Relaxed structures from a DFT study of these cases:
- Br in place of one Al atom in the top plane of the Al-terminated Al3Ti(110) surface
- Br in place of one Al atom 1.1 Å below the Al-terminated Al3Ti(110) surface
- Br in place of one Al atom 4.0 Å below the Al-terminated Al3Ti(110) surface
- Br in place of one Al atom 5.4 Å below the Al-terminated Al3Ti(110) surface

They can include metastable forms, forms that only their symmetry keeps from distorting, and reference structures, such as a clean host or a free molecule. Many lattices were held, and may come from another functional. Learned potentials proposed many of the starting structures, and made any amorphous part.

A slab (41 Al, 1 Br and 12 Ti atoms), relaxed in rev-vdW-DF2 with the first 18 atoms held:
54
Lattice="9.1961 0 0 -4.0263 7.6053 0 0 0 24.3" pbc="T T F"
Al 4.598 0 5.5
Al 6.992 1.268 5.5
Al 0.191 2.535 5.5
Al 2.585 3.803 5.5
Al 4.979 5.07 5.5
Al -1.823 6.338 5.5
Ti 0 0 6.854
Al 2.394 1.268 6.854
Ti 4.789 2.535 6.854
Al -2.013 3.803 6.854
Ti 0.381 5.07 6.854
Al 2.776 6.338 6.854
Al 4.598 0 8.209
Al 6.992 1.268 8.209
Al 0.191 2.535 8.209
Al 2.585 3.803 8.209
Al 4.979 5.07 8.209
Al -1.823 6.338 8.209
Al 9.19 0.006 9.566
Ti 2.397 1.269 9.625
Al 4.792 2.528 9.562
Ti 7.183 3.801 9.625
Al 0.38 5.071 9.564
Ti 2.771 6.341 9.644
Al 0.19 2.534 10.921
Al 2.583 3.804 10.932
Al 4.972 5.074 10.926
Al -1.827 6.339 10.93
Al 0.571 7.602 10.937
Al 6.99 1.265 10.988
Ti 4.786 2.531 12.249
Ti 9.187 0.004 12.268
Al 2.391 1.263 12.306
Al 7.174 3.801 12.303
Ti 0.369 5.07 12.262
Al 2.764 6.351 12.352
Al 0.18 2.539 13.595
Al 2.583 3.79 13.633
Al 4.97 5.07 13.609
Al -1.838 6.352 13.638
Al 0.585 7.598 13.654
Al 6.995 1.278 13.804
Ti 2.352 1.264 15.014
Ti 7.167 3.824 14.982
Al 4.744 2.538 15.09
Ti 2.736 6.305 15.107
Al 5.156 7.575 15.132
Al 0.345 5.071 15.155
Al 0.122 2.498 16.22
Al 4.38 0.035 16.292
Al 2.537 3.761 16.279
Al 4.95 5.008 16.264
Al -1.89 6.259 16.297
Br 2.339 7.516 17.603

A slab (41 Al, 1 Br and 12 Ti atoms), relaxed in rev-vdW-DF2 with the first 18 atoms held:
54
Lattice="9.1961 0 0 -4.0263 7.6053 0 0 0 24.3" pbc="T T F"
Al 4.598 0 5.5
Al 6.992 1.268 5.5
Al 0.191 2.535 5.5
Al 2.585 3.803 5.5
Al 4.979 5.07 5.5
Al -1.823 6.338 5.5
Ti 0 0 6.854
Al 2.394 1.268 6.854
Ti 4.789 2.535 6.854
Al -2.013 3.803 6.854
Ti 0.381 5.07 6.854
Al 2.776 6.338 6.854
Al 4.598 0 8.209
Al 6.992 1.268 8.209
Al 0.191 2.535 8.209
Al 2.585 3.803 8.209
Al 4.979 5.07 8.209
Al -1.823 6.338 8.209
Ti 2.394 1.268 9.62
Al 4.789 2.535 9.564
Al 0.382 5.069 9.557
Al -4.026 7.605 9.564
Ti -2.011 3.804 9.652
Ti 2.774 6.337 9.653
Al 6.992 1.268 10.938
Al 0.191 2.538 10.931
Al 2.583 3.803 10.931
Al 4.98 5.07 10.938
Al -1.82 6.337 10.93
Al 0.571 7.603 10.931
Ti 0.002 0.002 12.252
Al 2.395 1.267 12.297
Ti 4.787 2.534 12.252
Ti 0.382 5.071 12.251
Al -1.993 3.813 12.369
Al 2.757 6.328 12.369
Al 6.992 1.269 13.644
Al 0.19 2.539 13.638
Al 2.582 3.806 13.638
Al 4.98 5.071 13.645
Al -1.82 6.336 13.638
Al 0.573 7.602 13.638
Ti 2.394 1.268 14.997
Al 4.897 2.594 15.013
Al 5.06 7.549 15.014
Ti -1.897 3.865 15.131
Ti 2.66 6.277 15.132
Al 4.507 0.275 16.314
Al 6.992 1.269 16.328
Al 0.282 2.263 16.313
Al 2.76 3.574 16.314
Al 4.979 5.071 16.328
Al -1.997 6.567 16.313
Br 0.379 5.07 16.611

A slab (41 Al, 1 Br and 12 Ti atoms), relaxed in rev-vdW-DF2 with the first 18 atoms held:
54
Lattice="9.1961 0 0 -4.0263 7.6053 0 0 0 24.3" pbc="T T F"
Al 4.598 0 5.5
Al 6.992 1.268 5.5
Al 0.191 2.535 5.5
Al 2.585 3.803 5.5
Al 4.979 5.07 5.5
Al -1.823 6.338 5.5
Ti 0 0 6.854
Al 2.394 1.268 6.854
Ti 4.789 2.535 6.854
Al -2.013 3.803 6.854
Ti 0.381 5.07 6.854
Al 2.776 6.338 6.854
Al 4.598 0 8.209
Al 6.992 1.268 8.209
Al 0.191 2.535 8.209
Al 2.585 3.803 8.209
Al 4.979 5.07 8.209
Al -1.823 6.338 8.209
Al 4.789 2.535 9.538
Ti 2.372 1.256 9.621
Ti -1.99 3.815 9.621
Al 0.398 5.079 9.576
Al 5.153 7.596 9.576
Ti 2.776 6.338 9.746
Al 4.517 0.092 10.909
Al 6.962 1.387 10.909
Al 0.191 2.535 10.942
Al 2.616 3.684 10.908
Al 5.06 4.978 10.909
Al -1.823 6.338 10.942
Al 2.34 1.239 12.328
Ti 4.789 2.535 12.271
Al -1.959 3.832 12.328
Ti 0.478 5.122 12.282
Br 2.775 6.338 12.345
Ti 5.073 7.554 12.282
Al 4.513 0.12 13.678
Al 6.94 1.405 13.678
Al 0.19 2.536 13.653
Al 2.637 3.665 13.677
Al 5.064 4.95 13.678
Al -1.823 6.339 13.653
Ti 2.775 6.338 14.923
Ti 2.379 1.26 15.077
Ti -1.999 3.811 15.076
Al 0.396 5.079 15.171
Al 5.154 7.597 15.172
Al 4.788 2.535 15.279
Al 6.997 1.244 16.297
Al 0.19 2.535 16.304
Al 2.579 3.827 16.297
Al 4.962 5.088 16.297
Al -1.823 6.338 16.303
Al 0.588 7.588 16.297

A slab (41 Al, 1 Br and 12 Ti atoms), relaxed in rev-vdW-DF2 with the first 18 atoms held:
54
Lattice="9.1961 0 0 -4.0263 7.6053 0 0 0 24.3" pbc="T T F"
Al 4.598 0 5.5
Al 6.992 1.268 5.5
Al 0.191 2.535 5.5
Al 2.585 3.803 5.5
Al 4.979 5.07 5.5
Al -1.823 6.338 5.5
Ti 0 0 6.854
Al 2.394 1.268 6.854
Ti 4.789 2.535 6.854
Al -2.013 3.803 6.854
Ti 0.381 5.07 6.854
Al 2.776 6.338 6.854
Al 4.598 0 8.209
Al 6.992 1.268 8.209
Al 0.191 2.535 8.209
Al 2.585 3.803 8.209
Al 4.979 5.07 8.209
Al -1.823 6.338 8.209
Al 0.363 5.216 9.531
Al 5.19 7.458 9.532
Al 4.79 2.533 9.566
Ti 2.346 1.283 9.689
Ti -1.964 3.786 9.69
Ti 2.776 6.338 9.663
Al 6.882 1.207 10.951
Br 0.19 2.534 11.007
Al 2.695 3.862 10.951
Al 5.003 5.08 10.958
Al -1.822 6.337 10.967
Al 0.548 7.594 10.958
Ti 0.015 0.054 12.27
Ti 4.789 2.535 12.274
Ti 0.366 5.015 12.27
Al 2.515 1.162 12.421
Al 7.062 3.907 12.421
Al 2.776 6.336 12.362
Al 7.008 1.278 13.663
Al 2.567 3.791 13.662
Al 4.944 5.092 13.688
Al -1.824 6.338 13.713
Al 0.606 7.582 13.688
Al 0.19 2.535 13.858
Ti 2.389 1.26 15.094
Ti -2.01 3.809 15.095
Ti 2.774 6.337 15.08
Al 4.788 2.534 15.205
Al 0.383 5.07 15.224
Al 5.166 7.604 15.224
Al 7 1.272 16.324
Al 2.576 3.797 16.324
Al 4.974 5.071 16.333
Al 0.575 7.604 16.333
Al -1.823 6.337 16.355
Al 0.189 2.535 16.456
